Relaxed point defects in MnFe6Co5 (Cmmm)

Each is one defect in a periodic cell, named by the atoms that it adds and removes. Nearby atoms may have rearranged, and its site needn't be the most stable one. Unless it was free, the lattice is the bulk crystal's, which may come from another functional.

W in place of one Mn atom (Co30Fe36Mn5W, net moment 170.8 μB), relaxed in r2SCAN:
72
Lattice="-6.0412 -6.0451 5.6935 -6.0412 6.0451 5.6935 -6.0412 6.0451 -5.6935" pbc="T T T"
Co -8.053 4.028 -2.845
Fe -8.054 6.047 -1.453
Fe -8.052 2.042 -1.434
Fe -4.024 2.042 -1.434
Fe -10.065 4.01 -1.436
Fe -6.038 4.006 -1.433
Fe -10.065 8.084 -1.435
W -12.078 0.002 0.001
Mn -8.055 0.002 0.001
Mn -4.021 0.002 0.001
Co -10.06 2.018 0.001
Co -6.038 2.005 0.001
Co -12.079 4.044 0.001
Co -8.05 4.044 0.001
Mn -10.063 6.047 0.001
Co -8.05 8.05 0.001
Co -12.079 8.05 0.001
Fe -6.038 0.002 1.45
Fe -8.052 2.042 1.437
Fe -4.024 2.042 1.437
Fe -10.065 4.01 1.438
Fe -6.038 4.006 1.436
Fe -10.065 8.084 1.438
Fe -10.044 0.002 1.47
Fe -2.032 0.002 1.47
Fe -12.079 2.066 1.458
Fe -12.08 6.047 1.451
Fe -8.054 6.047 1.455
Fe -12.079 10.028 1.458
Co -10.064 -2.017 2.849
Co -6.038 -2.007 2.841
Co -14.094 2.021 2.849
Co -10.064 2.021 2.849
Co -6.038 2.011 2.841
Co -8.053 4.028 2.847
Co -14.084 6.047 2.845
Co -10.074 6.047 2.845
Co -12.079 0.002 2.86
Co -8.043 0.002 2.851
Co -4.033 0.002 2.851
Co -12.079 4.038 2.855
Co -12.079 8.056 2.855
Fe -6.038 -3.979 4.238
Fe -10.062 0.002 4.241
Fe -6.038 0.002 4.245
Fe -6.038 3.984 4.238
Fe -16.085 6.047 4.226
Fe -12.079 6.047 4.246
Fe -8.072 6.047 4.226
Fe -8.052 -2.034 4.258
Fe -12.079 2.043 4.26
Fe -8.052 2.038 4.259
Fe -14.093 4.007 4.259
Fe -10.065 4.007 4.259
Co -8.057 -4.027 5.695
Co -10.067 -2.001 5.695
Mn -12.079 0.002 5.695
Mn -8.054 0.002 5.695
Co -10.067 2.005 5.695
Co -16.101 4.031 5.695
Co -12.079 4.043 5.695
Co -8.057 4.031 5.695
Fe -8.052 -2.034 7.131
Fe -10.062 0.002 7.148
Fe -12.079 2.043 7.129
Fe -8.052 2.038 7.131
Fe -14.093 4.007 7.13
Fe -10.065 4.007 7.13
Co -10.064 -2.017 8.541
Co -12.079 0.002 8.53
Co -14.094 2.021 8.541
Co -10.064 2.021 8.541

W in place of one Fe atom (Co30Fe35Mn6W, net moment 169.8 μB), relaxed in r2SCAN:
72
Lattice="-6.0412 -6.0451 5.6935 -6.0412 6.0451 5.6935 -6.0412 6.0451 -5.6935" pbc="T T T"
Co -8.051 4.032 -2.842
Fe -8.057 2.048 -1.429
Fe -4.018 2.048 -1.429
Fe -10.064 4.014 -1.437
Fe -6.038 4.02 -1.426
Fe -8.066 6.047 -1.443
Fe -10.064 8.08 -1.437
Mn -12.079 0.002 0.006
Mn -8.049 0.002 0
Mn -4.026 0.002 0
Co -10.066 2.005 0.001
Co -6.038 2.008 0.002
Co -2.009 2.004 0.001
Co -8.053 4.041 0.003
Mn -10.078 6.047 0.003
Co -8.053 8.053 0.003
Fe -12.079 2.027 1.441
Fe -8.051 2.039 1.439
Fe -4.025 2.039 1.439
Fe -10.054 4.004 1.432
Fe -6.038 4.007 1.436
W -12.079 6.047 1.386
Fe -10.054 8.09 1.432
Fe -12.079 10.067 1.441
Fe -10.065 0.002 1.459
Fe -6.038 0.002 1.456
Fe -2.011 0.002 1.458
Fe -8.061 6.047 1.45
Co -6.038 -2.019 2.847
Co -8.051 0.002 2.845
Co -4.024 0.002 2.845
Co -6.038 2.023 2.847
Co -8.052 4.029 2.845
Co -10.066 -2.013 2.852
Co -12.079 0.002 2.857
Co -14.092 2.017 2.851
Co -10.066 2.017 2.852
Co -12.079 4.004 2.864
Co -14.118 6.047 2.879
Co -10.039 6.047 2.879
Co -12.079 8.09 2.864
Fe -6.038 -4.022 4.244
Fe -6.038 0.002 4.227
Fe -6.038 4.026 4.244
Fe -16.115 6.047 4.245
Fe -8.042 6.047 4.245
Fe -8.052 -2.031 4.257
Fe -10.051 0.002 4.25
Fe -12.079 2.029 4.268
Fe -8.052 2.035 4.257
Fe -14.099 4.001 4.264
Fe -10.059 4.001 4.264
Fe -12.079 6.047 4.252
Co -6.038 -2.06 5.669
Co -10.064 -2.004 5.697
Mn -12.079 0.002 5.699
Mn -8.039 0.002 5.697
Co -10.064 2.007 5.697
Co -6.038 2.064 5.669
Co -16.107 4.044 5.694
Co -12.079 4.041 5.696
Co -8.051 4.045 5.694
Fe -8.062 -2.041 7.125
Fe -10.056 0.002 7.144
Fe -12.079 2.042 7.129
Fe -8.062 2.045 7.125
Fe -14.092 4.01 7.133
Fe -10.066 4.01 7.133
Co -10.064 -2.016 8.538
Co -12.079 0.002 8.531
Co -14.094 2.02 8.538
Co -10.064 2.019 8.538

W in place of one Co atom (Co29Fe36Mn6W, net moment 171.1 μB), relaxed in r2SCAN:
72
Lattice="-6.0412 -6.0451 5.6935 -6.0412 6.0451 5.6935 -6.0412 6.0451 -5.6935" pbc="T T T"
Mn -6.041 6.045 -5.67
Co -8.062 4.019 -2.847
Co -4.02 4.019 -2.847
W -6.041 6.045 -2.847
Fe -8.059 2.038 -1.44
Fe -4.024 2.038 -1.44
Fe -10.071 4.004 -1.44
Fe -6.041 3.953 -1.406
Fe -8.103 6.045 -1.425
Fe -10.071 8.086 -1.44
Co -10.064 2.009 -0.006
Co -6.041 1.989 0.009
Co -2.019 2.009 -0.006
Co -8.06 4.036 0.006
Mn -10.076 6.045 0.007
Mn -6.041 6.045 -0.023
Co -8.06 8.054 0.006
Fe -10.021 0 1.425
Fe -2.062 0 1.425
Fe -8.053 2.041 1.44
Fe -4.03 2.041 1.44
Fe -12.082 2.092 1.406
Fe -10.065 4.007 1.44
Fe -6.041 4.009 1.436
Fe -10.065 8.083 1.44
Fe -12.082 9.998 1.406
Fe -6.041 0 1.461
Fe -12.082 6.045 1.46
Fe -8.048 6.045 1.455
Co -6.041 -2.023 2.847
Co -8.044 0 2.847
Co -4.038 0 2.847
Co -14.104 2.026 2.847
Co -10.061 2.026 2.847
Co -6.041 2.023 2.847
Co -12.082 4.039 2.847
Co -8.051 4.03 2.847
Co -4.032 4.03 2.847
Co -14.102 6.045 2.847
Co -10.062 6.045 2.847
Co -6.041 6.045 2.847
Co -12.082 8.052 2.847
Fe -6.041 0 4.232
Fe -16.117 6.045 4.239
Fe -12.082 6.045 4.234
Fe -8.048 6.045 4.239
Fe -6.041 -4.009 4.257
Fe -8.053 -2.041 4.253
Fe -10.021 0 4.268
Fe -8.053 2.041 4.253
Fe -12.082 2.092 4.288
Fe -14.1 4.007 4.253
Fe -10.065 4.007 4.253
Fe -6.041 4.009 4.257
Co -10.064 -2.009 5.7
Co -6.041 -1.989 5.684
Mn -8.047 0 5.701
Co -10.064 2.009 5.7
Co -6.041 1.989 5.684
Co -16.105 4.036 5.687
Co -8.06 4.036 5.687
Co -12.082 4.056 5.703
Mn -14.089 6.045 5.686
Mn -10.076 6.045 5.686
Fe -8.059 -2.038 7.134
Fe -10.076 0 7.148
Fe -12.082 2.036 7.13
Fe -8.059 2.038 7.134
Fe -14.094 4.004 7.134
Fe -10.071 4.004 7.134
Co -14.092 2.015 8.54
Co -10.073 2.015 8.54
